Relaxed structures: Fdd2 PdF4(010) on P4/nmm BiOCl(001)

3 cells of PdF4(010) on 5 of BiOCl(001), with [001] along [110]; the film is strained by +0.8% and −1.5% in the plane and +0.4% along its normal. The learned potential PET-MAD placed the film on the substrate, for up to three pairs of terminations. DFT then relaxed up to 6 Å on each side of the interface, with the rest of the substrate held and the rest of the film rigid, and the same atoms of each slab alone.

The interface (30 Bi, 30 Cl, 120 F, 30 O and 30 Pd atoms), relaxed in r2SCAN+rVV10:
240
Lattice="3.8929 3.8929 0 -11.6787 7.7858 0 0 0 60.48" pbc="T T F"
Cl -5.84 3.897 7.211
Cl -1.947 3.897 7.211
Cl 1.946 3.897 7.211
Cl -9.733 7.79 7.211
Cl -5.84 7.79 7.211
Bi -0.005 1.946 8.587
Bi -7.791 5.839 8.587
Bi -3.898 5.839 8.587
Bi -0.005 5.839 8.587
Bi -7.791 9.732 8.587
O -0.001 0.004 9.841
O -1.948 1.949 9.84
O 1.945 1.949 9.84
O -3.894 3.897 9.841
O -0.001 3.897 9.841
O -5.841 5.842 9.84
O -1.948 5.842 9.84
O -7.787 7.79 9.841
O -3.894 7.79 9.841
O -5.841 9.735 9.84
Bi -5.841 3.897 11.09
Bi -1.949 3.897 11.09
Bi 1.944 3.897 11.09
Bi -9.734 7.79 11.09
Bi -5.841 7.79 11.09
Cl 0 1.946 12.429
Cl -7.786 5.839 12.429
Cl -3.893 5.839 12.429
Cl 0 5.839 12.429
Cl -7.786 9.732 12.429
Cl -5.839 3.893 14.604
Cl -1.946 3.893 14.604
Cl 1.947 3.893 14.604
Cl -9.732 7.786 14.604
Cl -5.839 7.786 14.604
Bi 0 1.946 15.934
Bi -7.786 5.839 15.934
Bi -3.893 5.839 15.934
Bi 0 5.839 15.934
Bi -7.786 9.732 15.934
O 0 0 17.193
O -1.946 1.946 17.193
O 1.947 1.946 17.193
O -3.893 3.893 17.193
O 0 3.893 17.193
O -5.839 5.839 17.193
O -1.946 5.839 17.193
O -7.786 7.786 17.193
O -3.893 7.786 17.193
O -5.839 9.732 17.193
Bi -5.839 3.893 18.451
Bi -1.946 3.893 18.451
Bi 1.947 3.893 18.451
Bi -9.732 7.786 18.451
Bi -5.839 7.786 18.451
Cl 0 1.946 19.781
Cl -7.786 5.839 19.781
Cl -3.893 5.839 19.781
Cl 0 5.839 19.781
Cl -7.786 9.732 19.781
Cl -5.839 3.893 21.956
Cl -1.946 3.893 21.956
Cl 1.947 3.893 21.956
Cl -9.732 7.786 21.956
Cl -5.839 7.786 21.956
Bi 0.001 1.955 23.299
Bi -7.787 5.836 23.332
Bi -3.903 5.837 23.339
Bi -0.01 5.848 23.32
Bi -7.779 9.733 23.306
O -1.946 1.962 24.537
O 1.957 1.959 24.527
O -0.004 3.903 24.543
O -11.664 7.795 24.527
O -3.903 3.889 24.57
O -5.851 5.833 24.575
O -1.954 5.833 24.565
O -7.781 7.788 24.555
O -3.909 7.782 24.573
O -5.838 9.731 24.562
Bi -1.942 3.887 25.815
Bi 1.95 3.89 25.81
Bi -9.747 7.799 25.817
Bi -5.849 7.791 25.836
Bi -1.955 7.784 25.868
Cl 0.087 1.937 27.006
Cl -7.772 5.79 27.149
Cl -3.94 5.825 27.073
Cl -0.001 5.833 27.134
Cl -7.83 9.841 27.074
F -2.636 6.843 29.213
F -1.638 1.724 29.274
F -7.862 7.947 29.292
F 0.378 3.517 29.53
F -5.967 9.86 29.501
F -4.652 4.736 29.557
F 0.799 0.92 30.053
F -0.334 6.107 30.298
F -5.494 7.378 30.252
Pd -0.41 2.213 30.579
Pd -6.784 8.646 30.629
Pd -1.599 7.4 30.65
F -1.825 3.618 31.039
F -6.967 4.899 31.036
F -8.284 10.013 31.004
F -1.395 0.934 31.773
F -2.659 6.158 31.836
F -7.795 7.457 31.881
F 0.785 2.749 32.075
F -5.685 9.383 32.103
F -4.407 4.165 32.172
Pd 2.66 3.075 32.613
Pd -2.517 4.408 32.667
Pd -7.696 5.687 32.665
F -7.303 11.186 33.238
F -0.778 4.678 33.257
F -5.981 5.953 33.319
F -2.664 2.636 33.543
F -3.975 7.812 33.542
F -9.161 9.112 33.545
F -0.167 1.966 34.227
F 1.842 3.904 34.199
F -8.526 6.481 34.249
F -1.461 7.138 34.231
F -6.651 8.454 34.229
F -3.329 5.186 34.262
Pd -1.785 1.796 35.084
Pd -3.083 6.986 35.084
Pd -8.273 8.284 35.084
F -1.624 3.416 35.965
F -6.815 4.714 35.965
F 0.334 5.388 35.981
F -4.856 6.685 35.981
F -10.047 7.983 35.981
F -8.112 9.904 35.965
F -0.96 0.837 36.554
F 0.972 2.765 36.579
F -4.218 4.062 36.579
F -2.258 6.028 36.554
F -7.448 7.326 36.554
F -5.516 9.253 36.579
Pd 0.81 1.145 37.459
Pd -0.488 6.335 37.459
Pd -5.679 7.633 37.459
F -0.797 4.561 38.346
F -5.988 5.858 38.346
F -7.285 11.049 38.346
F -2.801 2.647 38.378
F -4.099 7.838 38.378
F -9.29 9.135 38.378
F -0.145 1.97 38.932
F 1.74 3.944 38.9
F -3.451 5.242 38.9
F -8.642 6.539 38.9
F -1.443 7.161 38.932
F -6.634 8.459 38.932
Pd 0.161 3.742 39.823
Pd -5.029 5.04 39.823
Pd -6.327 10.23 39.823
F -1.612 3.441 40.72
F -6.803 4.739 40.72
F 0.322 5.362 40.704
F -4.868 6.66 40.704
F -10.059 7.958 40.704
F -8.1 9.93 40.72
F -0.974 0.818 41.318
F 0.986 2.784 41.293
F -4.204 4.082 41.293
F -2.272 6.009 41.318
F -7.462 7.306 41.318
F -5.502 9.272 41.293
Pd 2.756 3.091 42.198
Pd -2.434 4.389 42.198
Pd -7.625 5.686 42.198
F -2.744 2.614 43.084
F -0.855 4.593 43.116
F -6.046 5.891 43.116
F -4.041 7.805 43.084
F -9.232 9.102 43.084
F -7.343 11.082 43.116
F -0.207 1.998 43.638
F -1.504 7.188 43.638
F -6.695 8.486 43.638
F 1.801 3.917 43.67
F -3.39 5.215 43.67
F -8.58 6.512 43.67
Pd -1.785 1.796 44.561
Pd -3.083 6.986 44.561
Pd -8.273 8.284 44.561
F -1.624 3.416 45.442
F -6.815 4.714 45.442
F -8.112 9.904 45.442
F 0.334 5.388 45.458
F -4.856 6.685 45.458
F -10.047 7.983 45.458
F -0.96 0.837 46.032
F -2.258 6.028 46.032
F -7.448 7.326 46.032
F 0.972 2.765 46.056
F -4.218 4.062 46.056
F -5.516 9.253 46.056
Pd 0.81 1.145 46.936
Pd -0.488 6.335 46.936
Pd -5.679 7.633 46.936
F -2.767 2.608 47.804
F -0.78 4.555 47.817
F -5.971 5.853 47.817
F -4.065 7.799 47.804
F -9.256 9.097 47.804
F -7.268 11.043 47.817
F -0.141 1.954 48.424
F -1.438 7.144 48.424
F -6.629 8.442 48.424
F 1.789 3.924 48.556
F -3.402 5.222 48.556
F -8.592 6.52 48.556
Pd 0.122 3.729 49.329
Pd -5.069 5.027 49.329
Pd -6.367 10.217 49.329
F -1.675 3.404 50.122
F -6.865 4.702 50.122
F -8.163 9.892 50.122
F 0.243 5.342 50.228
F -4.948 6.64 50.228
F -10.138 7.937 50.228
F 0.878 2.746 50.815
F -4.313 4.043 50.815
F -5.61 9.234 50.815
F -1.017 0.729 51.18
F -2.315 5.92 51.18
F -7.505 7.217 51.18
Pd 2.656 2.884 51.736
Pd -2.534 4.181 51.736
Pd -7.725 5.479 51.736
F -0.942 4.072 52.646
F -6.133 5.37 52.646
F -7.43 10.561 52.646
F 1.748 3.385 53.263
F -3.443 4.683 53.263
F -8.634 5.98 53.263

The strained slab of Fdd2 PdF4(010) alone (120 F and 30 Pd atoms), relaxed in r2SCAN+rVV10:
150
Lattice="3.8929 3.8929 0 -11.6787 7.7858 0 0 0 38.4" pbc="T T F"
F -1.458 1.619 7.221
F -2.756 6.81 7.22
F -7.946 8.107 7.22
F 0.455 3.478 7.525
F -4.736 4.776 7.525
F -6.032 9.965 7.524
F -0.374 6.104 8.15
F -5.564 7.401 8.151
F -10.755 8.699 8.151
Pd -0.333 2.188 8.561
Pd -1.631 7.378 8.561
Pd -6.821 8.676 8.561
F -1.823 3.574 8.997
F -7.013 4.872 8.997
F -8.309 10.062 8.998
F -1.349 0.943 9.792
F -2.647 6.133 9.792
F -7.837 7.431 9.792
F 0.793 2.823 10.082
F -4.397 4.121 10.082
F -5.695 9.311 10.082
Pd 2.67 3.092 10.604
Pd -2.52 4.389 10.604
Pd -7.711 5.687 10.604
F -0.792 4.675 11.228
F -5.983 5.973 11.228
F -7.281 11.163 11.228
F -2.683 2.622 11.498
F -3.98 7.812 11.498
F -9.17 9.11 11.498
F -0.175 1.958 12.181
F 1.852 3.89 12.195
F -3.339 5.188 12.195
F -8.529 6.485 12.195
F -1.473 7.148 12.181
F -6.663 8.446 12.181
Pd -1.796 1.797 13.033
Pd -3.094 6.987 13.033
Pd -8.285 8.285 13.033
F -1.635 3.417 13.914
F -6.826 4.715 13.914
F 0.323 5.389 13.93
F -4.867 6.687 13.93
F -10.058 7.984 13.93
F -8.123 9.905 13.914
F -0.971 0.839 14.503
F 0.961 2.766 14.527
F -4.229 4.064 14.527
F -2.269 6.029 14.503
F -7.459 7.327 14.503
F -5.527 9.254 14.527
Pd 0.799 1.146 15.408
Pd -0.499 6.336 15.408
Pd -5.69 7.634 15.408
F -2.813 2.648 16.326
F -0.808 4.562 16.294
F -5.999 5.86 16.294
F -4.11 7.839 16.326
F -9.301 9.136 16.326
F -7.296 11.05 16.294
F 1.728 3.945 16.848
F -3.462 5.243 16.848
F -8.653 6.541 16.848
F -0.157 1.972 16.88
F -1.454 7.162 16.88
F -6.645 8.46 16.88
Pd 0.15 3.743 17.771
Pd -5.04 5.041 17.771
Pd -6.338 10.232 17.771
F -1.623 3.442 18.668
F -6.814 4.74 18.668
F 0.311 5.364 18.652
F -4.879 6.661 18.652
F -10.07 7.959 18.652
F -8.111 9.931 18.668
F 0.975 2.785 19.241
F -4.215 4.083 19.241
F -5.513 9.273 19.241
F -0.985 0.82 19.266
F -2.283 6.01 19.266
F -7.473 7.308 19.266
Pd 2.745 3.092 20.146
Pd -2.446 4.39 20.146
Pd -7.636 5.688 20.146
F -2.755 2.616 21.033
F -4.052 7.806 21.033
F -9.243 9.104 21.033
F -0.866 4.595 21.065
F -6.057 5.892 21.065
F -7.354 11.083 21.065
F -0.218 1.999 21.587
F 1.79 3.918 21.619
F -3.401 5.216 21.619
F -8.591 6.513 21.619
F -1.516 7.189 21.587
F -6.706 8.487 21.587
Pd -1.796 1.797 22.51
Pd -3.094 6.987 22.51
Pd -8.285 8.285 22.51
F -1.635 3.417 23.391
F -6.826 4.715 23.391
F 0.323 5.389 23.407
F -4.867 6.687 23.407
F -10.058 7.984 23.407
F -8.123 9.905 23.391
F -0.971 0.839 23.98
F 0.961 2.766 24.005
F -4.229 4.064 24.005
F -2.269 6.029 23.98
F -7.459 7.327 23.98
F -5.527 9.254 24.005
Pd 0.799 1.146 24.885
Pd -0.499 6.336 24.885
Pd -5.69 7.634 24.885
F -2.779 2.61 25.753
F -0.791 4.556 25.766
F -5.982 5.854 25.766
F -4.076 7.8 25.753
F -9.267 9.098 25.753
F -7.28 11.045 25.766
F -0.152 1.955 26.372
F -1.449 7.145 26.372
F -6.64 8.443 26.372
F 1.778 3.925 26.504
F -3.413 5.223 26.504
F -8.604 6.521 26.504
Pd 0.11 3.73 27.278
Pd -5.08 5.028 27.278
Pd -6.378 10.219 27.278
F -1.686 3.405 28.07
F -6.876 4.703 28.07
F -8.174 9.893 28.07
F 0.232 5.343 28.177
F -4.959 6.641 28.177
F -10.149 7.939 28.177
F 0.867 2.747 28.764
F -4.324 4.045 28.764
F -5.621 9.235 28.764
F -1.028 0.73 29.128
F -2.326 5.921 29.128
F -7.516 7.218 29.128
Pd 2.645 2.885 29.684
Pd -2.545 4.182 29.684
Pd -7.736 5.48 29.684
F -0.953 4.074 30.595
F -6.144 5.371 30.595
F -7.442 10.562 30.595
F 1.736 3.386 31.212
F -3.454 4.684 31.212
F -8.645 5.981 31.212
